Relaxed point defects in Pb2BrCl3 (C2/m)

Each is one defect in a periodic cell, named by the atoms that it adds and removes. Nearby atoms may have rearranged, and its site needn't be the most stable one. Unless it was free, the lattice is the bulk crystal's, which may come from another functional.

Tl in place of one Pb atom (Br8Cl24Pb15Tl, charge +1), relaxed in r2SCAN+rVV10:
48
Lattice="-8.6334 -6.589 -0.3441 2.3805 -6.589 10.3375 -6.2529 4.3927 9.9934" pbc="T T T"
Pb -2.894 -2.199 1.075
Cl -0.303 -2.153 2.384
Br -3.571 -4.528 3.024
Br -3.551 -0.166 3.148
Cl -6.422 -6.631 3.91
Cl -6.374 -2.227 3.867
Pb -9.196 -6.575 4.027
Pb -5.771 -4.415 5.701
Pb -5.751 -0.025 5.689
Pb -5.819 -8.772 5.757
Cl -8.513 -4.405 5.865
Cl 0.031 -2.26 6.16
Br -2.722 -4.416 6.717
Br -2.739 0.15 6.9
Cl -5.873 -2.203 7.614
Cl -5.926 -6.585 7.689
Cl -5.986 2.197 7.655
Pb -12.04 -4.37 8.611
Pb -3.205 -6.595 8.772
Pb -3.199 -2.215 8.779
Cl -9.015 -8.854 9.31
Cl -9.108 -4.043 9.384
Cl -8.877 -0.35 9.414
Cl -0.391 -6.533 9.631
Cl -11.932 -2.043 10.481
Cl -3.31 -8.842 10.618
Cl -3.459 -4.411 10.637
Cl -3.338 -0.084 10.733
Pb -9.16 -6.595 11.068
Tl -9.333 -2.191 11.213
Pb -0.691 -4.401 11.554
Cl -6.838 -2.219 12.088
Cl -6.651 -11.01 12.424
Cl -6.556 -6.636 12.383
Br -9.84 -4.245 13.007
Br -9.781 -8.631 13.137
Cl -3.954 -4.386 14.174
Cl -3.98 0.03 14.218
Pb -6.77 -8.817 14.337
Pb -6.732 -4.433 14.266
Pb -6.749 0.019 14.276
Pb -3.356 -2.199 16.029
Cl -6.171 -6.548 16.148
Cl -6.145 -2.2 16.059
Br -8.988 -4.39 16.668
Br -8.986 -8.946 16.825
Cl -12.046 -6.627 17.699
Pb -9.358 -6.604 18.712

Tl in place of one Pb atom (Br8Cl24Pb15Tl, atomic moments summing to 0.8 μB), relaxed in r2SCAN+rVV10:
48
Lattice="-8.6334 -6.589 -0.3441 2.3805 -6.589 10.3375 -6.2529 4.3927 9.9934" pbc="T T T"
Pb -2.891 -2.216 1.083
Br -3.551 -4.368 3.099
Br -3.539 -0.152 3.201
Cl -6.366 -6.608 3.863
Cl -6.394 -2.204 3.862
Pb -9.156 -6.593 4
Pb -5.756 -8.791 5.698
Pb -5.726 -4.401 5.659
Pb -5.762 -0.009 5.697
Cl -8.55 -8.791 5.813
Cl -8.485 -4.407 5.803
Br -2.704 -4.451 6.783
Br -2.74 0.13 6.867
Cl -5.928 -6.582 7.64
Cl -5.865 -2.216 7.621
Cl -6.018 2.196 7.617
Pb -12.031 -4.379 8.631
Pb -3.252 -6.6 8.826
Pb -3.176 -2.207 8.784
Cl -9.017 -8.912 9.312
Cl -9.218 -4.26 9.263
Cl -8.935 -0.145 9.31
Cl -0.443 -6.482 9.64
Cl -12.103 -2.042 10.361
Cl -3.314 -8.867 10.66
Cl -3.509 -4.364 10.662
Cl -3.336 -0.118 10.753
Pb -9.159 -6.579 11.061
Tl -9.311 -2.198 11.207
Pb -0.733 -4.402 11.602
Cl -6.643 -2.191 12.325
Cl -6.671 -10.997 12.382
Cl -6.536 -6.612 12.367
Cl -6.522 2.202 12.368
Br -9.803 -4.426 13.086
Br -9.793 -8.632 13.166
Cl -3.954 -4.406 14.185
Cl -4.011 0.009 14.22
Pb -6.782 -8.798 14.316
Pb -6.756 -4.392 14.266
Pb -6.777 -0.007 14.288
Pb -3.353 -2.205 16.02
Cl -6.181 -6.589 16.13
Cl -6.126 -2.204 16.096
Br -8.965 -4.308 16.717
Br -8.981 -8.979 16.822
Cl -12.065 -6.608 17.626
Pb -9.336 -6.622 18.732

Ag in place of one Pb atom (AgBr8Cl24Pb15, charge -1), relaxed in r2SCAN+rVV10:
48
Lattice="-8.6334 -6.589 -0.3441 2.3805 -6.589 10.3375 -6.2529 4.3927 9.9934" pbc="T T T"
Pb -3 -2.32 1.167
Br -3.547 -4.452 3.152
Br -3.546 0.001 3.159
Cl -6.392 -6.593 3.839
Cl -6.366 -2.183 3.843
Pb -9.159 -6.608 3.999
Pb -5.712 -8.813 5.628
Pb -5.693 -4.394 5.611
Pb -5.745 0.032 5.68
Cl -8.5 -8.796 5.763
Cl -8.494 -4.391 5.778
Br -2.703 -4.39 6.849
Br -2.7 -0.008 6.837
Cl -5.899 -6.59 7.567
Cl -5.899 -2.205 7.561
Cl -5.916 2.211 7.604
Pb -11.817 -4.318 8.583
Pb -3.255 -6.612 8.84
Pb -3.265 -2.174 8.852
Cl -9.12 -8.768 9.274
Cl -9.103 -4.241 9.387
Cl -9.075 -0.156 9.401
Cl -0.475 -6.609 9.62
Cl -12.096 -2.181 10.377
Cl -3.423 -8.82 10.72
Cl -3.421 -4.396 10.726
Cl -3.429 0.021 10.737
Pb -9.258 -6.459 11.156
Ag -9.315 -2.195 11.239
Pb -0.621 -4.391 11.486
Cl -6.596 -10.979 12.369
Cl -6.582 -6.569 12.353
Cl -6.698 -2.204 12.352
Cl -6.587 2.189 12.351
Br -9.802 -4.329 13.136
Br -9.787 -8.776 13.155
Cl -4.018 -4.384 14.189
Pb -6.814 -0.048 14.229
Cl -4.002 -0.018 14.173
Pb -6.762 -8.774 14.311
Pb -6.831 -4.336 14.253
Pb -3.358 -2.196 16.004
Cl -6.139 -6.588 16.127
Cl -6.141 -2.186 16.106
Br -8.95 -8.811 16.783
Br -8.955 -4.371 16.813
Cl -12.131 -6.595 17.579
Pb -9.398 -6.669 18.892

Ag in place of one Pb atom (AgBr8Cl24Pb15, charge +1), relaxed in r2SCAN+rVV10:
48
Lattice="-8.6334 -6.589 -0.3441 2.3805 -6.589 10.3375 -6.2529 4.3927 9.9934" pbc="T T T"
Pb -2.562 -2.193 0.776
Br -3.438 -4.52 2.669
Br -3.442 -0.595 3.068
Cl -6.43 -2.263 3.867
Cl -6.434 -6.701 3.997
Pb -9.222 -6.583 4.058
Pb -5.814 -4.434 5.744
Pb -5.79 -0.102 5.76
Cl -8.555 -4.435 5.965
Pb -6.061 -8.742 6.067
Br -2.783 -4.368 6.261
Cl -0.205 -2.138 6.353
Br -11.475 -2.484 6.62
Br -2.878 0.401 6.841
Cl -5.611 -2.24 7.689
Cl -5.87 -11.079 7.818
Cl -5.52 -6.496 7.833
Cl -6.156 2.182 7.755
Pb -2.682 -6.58 8.298
Pb -2.809 -2.164 8.448
Pb -12.309 -4.298 8.839
Cl -9.011 -0.619 9.316
Cl -9.373 -4.007 9.706
Cl -8.892 -8.797 9.79
Cl -0.104 -6.21 9.802
Cl -3.375 -4.564 10.071
Cl -12.468 -1.771 10.231
Cl -2.974 -8.644 10.313
Cl -3.449 -0.349 10.57
Ag -9.412 -2.118 11.16
Pb -9.451 -6.603 11.406
Pb -0.983 -4.479 11.84
Cl -6.3 -2.147 12.302
Cl -6.356 2.233 12.314
Cl -6.722 -6.712 12.374
Cl -6.926 -10.971 12.502
Br -9.572 -3.617 13.153
Br -9.843 -8.607 13.455
Cl -12.52 -6.405 14.037
Pb -6.529 -4.356 14.063
Pb -6.654 -0.063 14.075
Cl -3.716 -4.475 14.176
Pb -6.818 -8.789 14.445
Br -9.242 -4.81 15.951
Cl -6.248 -2.263 16.103
Cl -6.178 -6.534 16.216
Pb -3.409 -2.186 16.161
Pb -9.362 -6.634 18.634

Ag in place of one Pb atom (AgBr8Cl24Pb15, atomic moments summing to 0.9 μB), relaxed in r2SCAN+rVV10:
48
Lattice="-8.6334 -6.589 -0.3441 2.3805 -6.589 10.3375 -6.2529 4.3927 9.9934" pbc="T T T"
Pb -3.01 -2.29 1.168
Cl -0.385 -2.205 2.385
Br -3.499 -4.698 3.068
Br -3.564 -0.065 3.118
Cl -6.431 -6.597 3.825
Cl -6.327 -2.237 3.838
Pb -9.194 -6.608 4.026
Pb -5.763 -8.748 5.683
Pb -5.754 -4.425 5.676
Pb -5.732 -0.019 5.694
Cl -8.51 -8.798 5.811
Cl -8.513 -4.398 5.847
Br -2.705 -4.348 6.795
Br -2.715 -0.021 6.831
Cl -5.916 -6.574 7.647
Cl -5.917 -2.234 7.597
Cl -5.92 2.204 7.62
Pb -11.935 -4.29 8.547
Pb -3.2 -6.622 8.775
Pb -3.279 -2.183 8.852
Cl -9.099 -8.738 9.292
Cl -9.132 -3.947 9.522
Cl -9.065 -0.42 9.556
Cl -0.411 -6.673 9.655
Cl -12.468 -2.119 10.221
Cl -3.418 -8.841 10.641
Cl -3.396 -4.446 10.688
Cl -3.39 0.051 10.73
Pb -9.232 -6.497 11.116
Ag -9.397 -2.194 11.272
Pb -0.611 -4.396 11.478
Cl -6.627 -10.996 12.417
Cl -6.59 -6.567 12.374
Cl -6.525 -2.193 12.395
Br -9.756 -4.113 13.02
Br -9.772 -8.692 13.091
Cl -12.565 -6.544 13.853
Cl -3.939 -4.393 14.217
Pb -6.722 -0.066 14.249
Pb -6.734 -8.771 14.312
Pb -6.723 -4.314 14.259
Pb -3.331 -2.182 16.001
Cl -6.108 -2.176 16.149
Cl -6.122 -6.591 16.166
Br -8.958 -8.855 16.722
Br -8.95 -4.35 16.68
Cl -12.112 -6.577 17.624
Pb -9.45 -6.668 18.776

P in place of one Cl atom (Br8Cl23PPb16, charge -2), relaxed in r2SCAN+rVV10:
48
Lattice="-8.6334 -6.589 -0.3441 2.3805 -6.589 10.3375 -6.2529 4.3927 9.9934" pbc="T T T"
Pb -3.573 -2.271 1.598
Cl -0.741 -2.234 2.457
Br -3.525 -4.736 3.429
Cl -6.401 -6.622 3.922
Cl -6.176 -2.208 3.883
Pb -9.201 -6.648 4.023
Pb -5.677 -8.851 5.665
Cl -8.45 -8.852 5.789
Pb -5.74 -4.447 5.765
Cl -8.569 -4.338 5.761
Pb -5.706 0.047 5.755
Br -2.771 -0.492 6.657
Br -2.756 -4.418 7.059
Cl -6.046 -6.652 7.639
Cl -5.731 2.273 7.577
Cl -6.039 -2.2 7.654
Pb -11.548 -4.135 8.357
Pb -3.422 -6.699 8.977
Pb -3.386 -2.162 8.981
Cl -9.197 -8.705 9.128
Cl -8.68 -4.515 9.25
Cl -8.995 0.414 9.587
Cl -0.672 -6.984 9.812
P -12.011 -2.276 10.178
Cl -3.34 0.226 10.621
Cl -3.828 -8.949 10.703
Cl -3.216 -4.426 10.866
Pb -9.458 -2.202 10.931
Pb -9.228 -6.53 11.075
Pb -0.407 -4.437 11.271
Cl -6.536 -6.498 12.346
Cl -6.464 -11.051 12.393
Cl -6.382 -2.222 12.553
Br -9.702 -8.934 12.936
Br -9.779 -4.429 13.12
Br -1.118 -6.18 13.569
Cl -3.973 0.013 14.13
Pb -6.693 -8.766 14.206
Cl -4.043 -4.427 14.241
Pb -6.821 -4.325 14.362
Pb -6.787 -0.093 14.364
Pb -3.317 -2.193 15.944
Cl -6.122 -6.63 16.161
Cl -6.087 -2.179 16.255
Br -8.962 -8.615 16.377
Br -9.012 -4.035 16.715
Cl -12.141 -6.667 17.584
Pb -9.369 -6.81 18.864

P in place of one Cl atom (Br8Cl23PPb16), relaxed in r2SCAN+rVV10:
48
Lattice="-8.6334 -6.589 -0.3441 2.3805 -6.589 10.3375 -6.2529 4.3927 9.9934" pbc="T T T"
Pb -3.372 -2.109 1.392
Cl -6.286 -6.441 2.921
Br -3.212 -4.727 3.015
Br -3.406 0.223 3.431
Pb -9.088 -6.514 3.604
Cl -5.759 -2.228 3.661
Cl -8.308 -4.291 5.276
Cl -8.371 -8.473 5.482
Pb -5.41 -4.346 5.531
Pb -5.691 0.06 5.749
Pb -5.519 -8.926 5.757
Br -2.491 -4.124 6.423
Br -2.944 0.55 7.008
Cl -5.421 -6.556 7.46
Cl -5.614 -2.37 7.493
Cl -6.267 -10.897 7.583
Br -11.678 -2.269 7.7
Cl -6.439 2.054 7.657
Pb -2.67 -6.597 8.377
Pb -2.842 -1.991 8.61
Pb -12.73 -4.566 9.329
Cl -9.636 0.385 9.334
Pb -3.939 -10.862 9.565
Cl -9.824 -4.973 9.592
Cl -8.922 -8.547 9.719
Cl -0.184 -6.563 9.959
Cl -3.305 -4.426 10.117
Cl -3.584 -8.021 10.625
Pb -9.347 -2.269 10.722
P -12.107 -2.18 10.796
Cl -3.817 -0.692 10.87
Pb -0.769 -4.306 11.59
Cl -6.564 -11.067 11.694
Pb -9.811 -6.701 11.776
Cl -6.663 2.169 12.046
Cl -6.943 -6.304 12.152
Cl -6.446 -2.377 12.488
Br -9.718 -4.025 13.242
Pb -6.267 -8.745 13.644
Br -9.246 -9.086 13.882
Cl -12.266 -6.773 13.921
Pb -6.58 -0.086 14.079
Pb -6.827 -4.444 14.339
Cl -3.936 -4.337 14.264
Cl -6.14 -7.055 15.837
Cl -6.182 -2.147 16.165
Pb -3.372 -2.328 16.293
Br -9.014 -4.923 16.84

P in place of one Cl atom (Br8Cl23PPb16, charge -1, atomic moments summing to 0.5 μB), loosely relaxed in r2SCAN+rVV10:
48
Lattice="-8.6334 -6.589 -0.3441 2.3805 -6.589 10.3375 -6.2529 4.3927 9.9934" pbc="T T T"
Pb -3.552 -2.272 1.596
Cl -0.733 -2.239 2.43
Br -3.496 -4.78 3.396
Cl -6.427 -6.626 3.825
Cl -6.197 -2.219 3.849
Pb -9.217 -6.64 4.003
Pb -5.684 -8.8 5.623
Cl -8.562 -4.361 5.741
Pb -5.748 -4.448 5.723
Pb -5.698 0.011 5.737
Cl -8.436 -8.839 5.786
Br -2.769 -0.491 6.692
Br -2.766 -4.41 7.045
Cl -6.022 -6.636 7.591
Cl -6.025 -2.243 7.623
Cl -5.677 2.229 7.6
Pb -11.538 -4.294 8.313
Pb -3.42 -6.65 8.965
Pb -3.408 -2.192 8.993
Cl -9.238 -8.7 9.163
Cl -8.693 -4.526 9.235
Cl -9.063 0.397 9.506
Cl -0.688 -6.967 9.816
P -11.878 -2.269 10.116
Cl -3.37 0.254 10.615
Cl -3.874 -8.955 10.667
Cl -3.234 -4.438 10.861
Pb -9.253 -2.196 10.968
Pb -9.227 -6.541 11.096
Pb -0.431 -4.428 11.296
Cl -6.492 -11.051 12.376
Cl -6.55 -6.5 12.355
Cl -6.343 -2.223 12.552
Br -9.692 -8.924 12.988
Br -9.76 -4.355 13.085
Br -1.118 -6.179 13.578
Pb -6.705 -8.772 14.212
Cl -3.942 0.017 14.153
Cl -4.025 -4.411 14.26
Pb -6.79 -4.329 14.37
Pb -6.757 -0.093 14.374
Pb -3.287 -2.199 15.962
Cl -6.111 -6.627 16.137
Cl -6.068 -2.186 16.269
Br -8.922 -8.62 16.497
Br -8.987 -4.163 16.802
Cl -12.119 -6.596 17.61
Pb -9.479 -6.647 18.846

P in place of one Cl atom (Br8Cl23PPb16, charge +1, atomic moments summing to 0.5 μB), loosely relaxed in r2SCAN+rVV10:
48
Lattice="-8.6334 -6.589 -0.3441 2.3805 -6.589 10.3375 -6.2529 4.3927 9.9934" pbc="T T T"
Cl -7.985 -5.592 0.72
Pb -2.877 -2.172 1.107
Br -3.421 0.094 3.078
Br -3.554 -3.961 3.368
Cl -6.197 -6.6 3.743
Pb -9.052 -6.767 3.939
Cl -6.491 -2.085 3.883
Cl -8.556 -4.458 5.632
Pb -5.68 -8.792 5.723
Pb -5.774 -4.324 5.713
Pb -5.708 0.057 5.671
Cl -8.586 -8.725 5.752
Br -11.357 -2.502 6.553
Br -2.754 -0.018 6.756
Br -2.786 -4.46 7.001
Cl -6.147 -6.533 7.59
Cl -6.011 -2.133 7.569
Cl -6.074 2.206 7.614
Pb -12.193 -4.524 8.684
Pb -3.301 -2.129 8.808
Pb -3.554 -6.579 9.032
Cl -9.122 -8.772 9.084
Cl -0.716 -6.558 9.486
Cl -9.479 -3.967 9.542
Cl -8.883 -0.326 9.702
P -12.465 -1.903 9.985
Cl -3.26 -9.048 10.632
Cl -3.21 -4.229 10.899
Cl -3.303 -0.109 10.899
Pb -9.115 -6.547 11.039
Pb -0.546 -4.352 11.259
Pb -9.819 -2.12 11.666
Cl -7.048 -2.198 12.407
Cl -6.467 2.045 12.362
Cl -6.516 -6.514 12.491
Br -9.688 -8.752 13.035
Br -9.797 -4.742 13.293
Cl -4.015 -4.356 14.213
Cl -4.058 -0.024 14.241
Pb -6.81 -4.302 14.378
Pb -6.819 -0.05 14.393
Pb -6.849 -8.545 14.58
Pb -3.303 -2.185 15.98
Cl -6.053 -2.152 16.197
Cl -6.284 -6.494 16.343
Br -9.082 -3.847 16.723
Cl -11.778 -6.546 17.592
Pb -8.974 -6.525 18.562

P in place of one Cl atom (Br8Cl23PPb16, charge +2), relaxed in r2SCAN+rVV10:
48
Lattice="-8.6334 -6.589 -0.3441 2.3805 -6.589 10.3375 -6.2529 4.3927 9.9934" pbc="T T T"
Pb -2.455 -1.789 0.714
Br -3.371 -4.442 2.312
Br -3.395 -0.53 3.139
Pb -9.197 -6.518 3.971
Cl -6.394 -6.292 4.069
Cl -6.048 -2.57 4.071
Cl -9.004 -4.002 5.487
Pb -5.876 -0.115 5.706
Pb -5.765 -8.697 5.773
Cl -8.608 -8.748 5.926
Br -3.184 -4.237 6.043
Pb -6.211 -4.387 6.169
Br -3.068 0.477 6.906
Br -11.757 -2.272 7.328
Cl -6.11 -10.854 7.658
Cl -6.445 2.042 7.721
Cl -5.575 -6.857 7.91
Cl -5.832 -2.035 7.961
Pb -2.76 -6.473 8.256
Pb -2.91 -2.194 8.536
Pb -12.568 -4.679 8.899
Cl -9.134 -0.123 8.937
Cl -9.748 -5.071 9.351
Cl -0.184 -5.924 9.765
Cl -9.137 -8.773 9.991
Cl -3.579 -4.451 10.084
P -10 -1.324 10.448
Cl -2.885 -8.277 10.474
Pb -7.899 -3.263 10.559
Cl -3.858 -0.623 10.61
Pb -9.937 -6.673 11.752
Pb -1.174 -4.398 11.928
Cl -6.918 -11.27 12.116
Cl -7.062 -6.189 12.069
Cl -6.225 2.353 12.331
Cl -6.291 -2.186 12.577
Br -9.638 -3.804 12.952
Pb -6.442 -8.821 13.677
Br -9.472 -8.874 13.908
Cl -12.486 -6.638 13.941
Pb -6.851 -4.411 14.332
Cl -3.936 -4.427 14.254
Pb -6.674 0.103 14.271
Cl -6.275 -6.937 15.802
Cl -6.322 -2.064 16.191
Pb -3.44 -2.243 16.25
Br -9.059 -4.875 16.748
Pb -9.936 -6.415 19.118

P in place of one Cl atom (Br8Cl23PPb16, charge +4), relaxed in r2SCAN+rVV10:
48
Lattice="-8.6334 -6.589 -0.3441 2.3805 -6.589 10.3375 -6.2529 4.3927 9.9934" pbc="T T T"
Pb -2.764 -2.16 1.112
Cl -0.301 -2.234 2.594
Br -3.556 -4.355 3.037
Br -3.589 -0.008 3.007
Cl -6.484 -6.499 3.601
Cl -6.427 -2.069 3.861
Pb -9.429 -6.481 3.952
Pb -6.021 -8.663 4.808
Pb -5.893 -4.103 5.56
Cl -8.435 -8.695 5.831
Cl -8.636 -4.332 5.775
Pb -5.877 0.016 5.837
Br -2.82 -0.132 6.714
Br -3.023 -4.677 6.972
P -5.081 -8.424 7.358
Cl -6.074 -2.224 7.626
Cl -5.893 2.265 7.676
Cl -5.788 -10.203 8.007
Pb -11.696 -4.443 8.369
Pb -3.332 -2.182 8.83
Cl -9.147 -8.681 9.216
Cl -8.935 -4.475 9.282
Cl -8.738 -0.146 9.254
Pb -3.449 -6.385 9.445
Cl -0.779 -6.471 9.492
Cl -11.796 -2.335 10.403
Cl -3.482 0.053 10.608
Cl -3.203 -8.928 10.809
Cl -3.411 -4.187 10.968
Pb -9.338 -6.635 11.109
Pb -8.953 -2.249 11.127
Pb -0.502 -4.28 11.51
Cl -6.568 -6.679 12.166
Cl -6.555 -10.92 12.437
Cl -6.385 -1.922 12.372
Br -9.856 -8.812 13.177
Br -9.785 -4.332 13.321
Pb -6.57 -4.406 13.985
Cl -4.058 0.053 14.096
Cl -3.842 -4.411 14.224
Pb -6.913 -8.677 14.314
Pb -7.054 -0.041 14.411
Cl -6.259 -2.387 16.036
Pb -3.451 -2.388 16.007
Cl -6.334 -6.327 16.065
Br -9.109 -8.662 16.752
Br -9.204 -4.372 16.892
Pb -9.024 -6.816 19.106

S in place of one Cl atom (Br8Cl23Pb16S, charge -1), loosely relaxed in r2SCAN+rVV10:
48
Lattice="-8.6334 -6.589 -0.3441 2.3805 -6.589 10.3375 -6.2529 4.3927 9.9934" pbc="T T T"
Pb -2.858 -2.235 1.043
Br -3.476 -0.013 3.045
Br -3.524 -3.988 3.319
Cl -6.219 -6.579 3.829
Pb -9.126 -6.596 3.932
Cl -6.387 -2.137 3.908
Pb -5.699 -8.814 5.684
Cl -8.509 -8.735 5.745
Pb -5.693 -4.361 5.715
Pb -5.775 0.032 5.749
Cl -8.455 -4.43 5.766
Br -2.718 0.011 6.679
Br -2.718 -4.531 6.93
Cl -6.025 -6.572 7.623
Cl -6.07 2.255 7.614
Cl -5.834 -2.21 7.654
Pb -12.075 -4.255 8.638
Pb -3.091 -2.132 8.76
Pb -3.412 -6.619 8.998
Cl -8.937 -8.839 9.156
Cl -9.268 -4.068 9.434
Cl -0.61 -6.555 9.519
Cl -8.929 -0.355 9.588
S -12.469 -2.02 10.11
Cl -3.268 -9.02 10.671
Cl -3.309 -4.219 10.747
Cl -3.207 -0.088 10.761
Pb -9.058 -6.534 10.987
Pb -0.535 -4.38 11.409
Pb -10.103 -2.182 11.478
Cl -6.49 2.162 12.349
Cl -6.531 -10.925 12.387
Cl -6.449 -6.582 12.382
Cl -6.852 -2.227 12.497
Br -9.724 -8.728 12.987
Br -9.746 -4.833 13.287
Cl -3.983 -4.438 14.191
Cl -4.041 -0.013 14.176
Pb -6.76 -8.769 14.3
Pb -6.807 -0.04 14.309
Pb -6.812 -4.356 14.351
Pb -3.327 -2.209 15.926
Cl -6.077 -2.177 16.145
Cl -6.217 -6.625 16.244
Br -8.981 -9.102 16.653
Br -9.03 -4.017 16.763
Cl -11.998 -6.613 17.562
Pb -9.234 -6.774 18.683

S in place of one Cl atom (Br8Cl23Pb16S, charge +1), loosely relaxed in r2SCAN+rVV10:
48
Lattice="-8.6334 -6.589 -0.3441 2.3805 -6.589 10.3375 -6.2529 4.3927 9.9934" pbc="T T T"
Pb -3.297 -2.089 1.329
Cl -6.185 -6.287 2.844
Br -3.193 -4.659 2.986
Pb -9.02 -6.522 3.422
Cl -5.827 -2.204 3.632
Br -3.313 0.097 3.571
Cl -8.307 -4.425 5.241
Cl -8.329 -8.483 5.331
Pb -5.405 -4.299 5.517
Pb -5.749 0.021 5.746
Pb -5.528 -8.91 5.757
Br -2.468 -4.017 6.392
Br -3.056 0.58 7.175
Cl -5.367 -6.527 7.391
Cl -5.697 -2.385 7.493
Cl -6.188 -10.863 7.616
Cl -6.45 2.027 7.697
Br -11.622 -2.288 7.808
Pb -2.616 -6.508 8.317
Pb -2.944 -2.046 8.673
Pb -12.782 -4.685 9.252
Cl -9.533 0.337 9.347
Pb -3.806 -10.705 9.38
Cl -9.854 -4.957 9.722
Cl -9.042 -8.625 9.818
Cl -0.17 -6.463 9.969
Cl -3.398 -4.474 10.129
Cl -3.514 -8.01 10.541
Pb -9.18 -2.302 10.776
S -12.032 -2.116 10.771
Cl -3.9 -0.667 10.896
Cl -6.651 -11.002 11.663
Pb -0.888 -4.334 11.744
Pb -9.857 -6.724 11.853
Cl -6.583 2.107 11.903
Cl -6.998 -6.349 12.171
Cl -6.522 -2.429 12.409
Br -9.748 -3.996 13.292
Pb -6.32 -8.785 13.701
Br -9.3 -9.093 13.993
Cl -12.265 -6.808 13.965
Pb -6.55 -0.081 14.035
Cl -3.926 -4.333 14.25
Pb -6.806 -4.471 14.304
Cl -6.166 -7.032 15.867
Cl -6.19 -2.143 16.138
Pb -3.388 -2.344 16.316
Br -8.995 -4.948 16.873

S in place of one Cl atom (Br8Cl23Pb16S, charge +3), loosely relaxed in r2SCAN+rVV10:
48
Lattice="-8.6334 -6.589 -0.3441 2.3805 -6.589 10.3375 -6.2529 4.3927 9.9934" pbc="T T T"
Pb -3.695 -2.213 1.697
Cl -0.892 -2.164 2.309
Br -3.408 0.385 3.213
Br -3.329 -4.683 3.581
Cl -6.498 -6.618 3.815
Cl -6.169 -2.135 3.752
Pb -9.254 -6.849 4.208
Pb -5.732 -8.676 5.587
Cl -8.733 -4.334 5.698
Pb -5.544 0.083 5.657
Pb -5.805 -4.371 5.77
Cl 0.13 -2.494 6.094
Br -2.681 -0.45 6.878
Br -3.011 -4.369 7.346
Cl -6.204 -6.619 7.498
Cl -6.149 -2.119 7.53
Cl -5.26 2.299 7.474
Cl -5.802 -10.934 7.813
Pb -11.11 -4.382 7.957
Pb -3.778 -6.488 9.208
Pb -3.716 -2.066 9.177
Cl -9.519 -8.474 9.403
Cl -9.501 0.179 9.411
Cl -8.732 -4.544 9.658
Cl -1.049 -6.94 9.849
S -11.963 -1.926 9.981
Cl -13.823 -2.558 10.284
Cl -3.503 0.709 10.389
Cl -4.12 -9.224 10.626
Pb -0.597 -4.359 11.148
Cl -3.289 -4.329 11.051
Pb -8.985 -2.194 11.27
Pb -9.698 -6.502 11.495
Cl -6.366 -2.324 12.094
Cl -6.764 -6.384 12.427
Br -9.429 -9.149 13.189
Br -9.683 -4.052 13.39
Cl -12.273 -6.564 13.615
Pb -6.494 -0.067 14.026
Cl -3.948 -4.275 14.231
Pb -6.624 -8.411 14.399
Pb -6.677 -4.266 14.403
Pb -3.248 -2.162 15.923
Cl -6.072 -1.965 16.137
Cl -5.987 -6.384 16.207
Br -8.911 -8.12 16.592
Br -9.042 -4.308 17.152
Pb -9.608 -6.442 18.737

S in place of one Cl atom (Br8Cl23Pb16S, atomic moments summing to 0.7 μB), loosely relaxed in r2SCAN+rVV10:
48
Lattice="-8.6334 -6.589 -0.3441 2.3805 -6.589 10.3375 -6.2529 4.3927 9.9934" pbc="T T T"
Pb -2.864 -2.236 1.063
Br -3.449 -0.087 3.168
Br -3.537 -4.057 3.288
Cl -6.213 -6.576 3.773
Pb -9.058 -6.576 3.864
Cl -6.386 -2.113 3.884
Pb -5.755 -8.809 5.702
Cl -8.446 -4.386 5.723
Pb -5.688 -4.362 5.692
Pb -5.775 0.031 5.708
Cl -8.59 -8.705 5.766
Br -2.726 -4.57 6.932
Br -2.707 0.274 6.853
Cl -6.049 -6.567 7.593
Cl -5.776 -2.201 7.618
Cl -5.936 2.224 7.7
Pb -11.982 -4.289 8.547
Pb -3.068 -2.176 8.734
Pb -3.458 -6.637 9.007
Cl -8.921 -8.894 9.243
Cl -9.23 -4.093 9.375
Cl -8.951 -0.331 9.538
Cl -0.659 -6.539 9.569
S -12.471 -2.183 10.122
Cl -3.318 0.062 10.624
Cl -3.283 -9.07 10.686
Cl -3.427 -4.167 10.709
Pb -9.069 -6.556 11.016
Pb -0.646 -4.399 11.492
Pb -9.902 -2.235 11.459
Cl -6.558 -10.935 12.31
Cl -6.492 -6.555 12.323
Cl -6.494 2.151 12.367
Cl -6.894 -2.216 12.469
Br -9.781 -8.671 13.014
Br -9.787 -4.786 13.267
Cl -3.998 -4.429 14.187
Cl -4.063 -0.027 14.181
Pb -6.752 -8.764 14.264
Pb -6.831 -0.018 14.337
Pb -6.827 -4.357 14.351
Pb -3.346 -2.188 15.934
Cl -6.19 -6.614 16.22
Cl -6.091 -2.211 16.155
Br -8.955 -9.021 16.661
Br -9.062 -4.076 16.792
Cl -12.013 -6.612 17.575
Pb -9.253 -6.737 18.67

S in place of one Cl atom (Br8Cl23Pb16S, charge +2, atomic moments summing to 0.8 μB), relaxed in r2SCAN+rVV10:
48
Lattice="-8.6334 -6.589 -0.3441 2.3805 -6.589 10.3375 -6.2529 4.3927 9.9934" pbc="T T T"
Cl -7.852 -5.76 0.549
Pb -2.931 -2.189 1.141
Br -3.301 0.078 3.287
Br -3.533 -3.942 3.456
Pb -8.829 -6.759 3.593
Cl -6.015 -6.61 3.752
Cl -6.451 -2.022 3.853
Cl -8.56 -4.501 5.411
Cl -8.64 -8.522 5.657
Pb -5.789 -4.332 5.734
Pb -5.713 0.025 5.701
Pb -5.699 -8.776 5.753
Br -2.763 0.084 7.025
Br -2.861 -4.474 7.115
Cl -6.15 -6.534 7.603
Cl -6.076 -2.167 7.589
Cl -6.038 2.214 7.722
Pb -12.146 -4.448 8.506
Pb -3.457 -2.169 8.943
Pb -3.604 -6.641 9.084
Cl -9.273 -8.833 9.154
Cl -9.548 -3.827 9.489
Cl -0.793 -6.508 9.598
Cl -8.833 -0.238 9.72
S -12.294 -2.13 10.127
Cl -3.286 -9.234 10.573
Cl -3.379 0.146 10.786
Pb -9.119 -6.472 10.977
Cl -3.443 -4.285 10.956
Pb -0.801 -4.328 11.397
Pb -9.64 -2.077 11.766
Cl -6.468 1.916 12.255
Cl -6.531 -6.479 12.388
Cl -6.921 -2.144 12.457
Br -9.777 -8.578 12.971
Br -9.741 -4.724 13.291
Cl -3.988 -4.407 14.266
Cl -4.071 0.037 14.261
Pb -6.818 -8.558 14.431
Pb -6.785 -4.312 14.384
Pb -6.828 0.021 14.483
Pb -3.334 -2.143 15.972
Cl -6.084 -2.168 16.239
Cl -6.299 -6.571 16.293
Br -8.983 -9.168 16.661
Br -9.047 -3.981 16.825
Cl -11.728 -6.583 17.616
Pb -8.901 -6.604 18.437
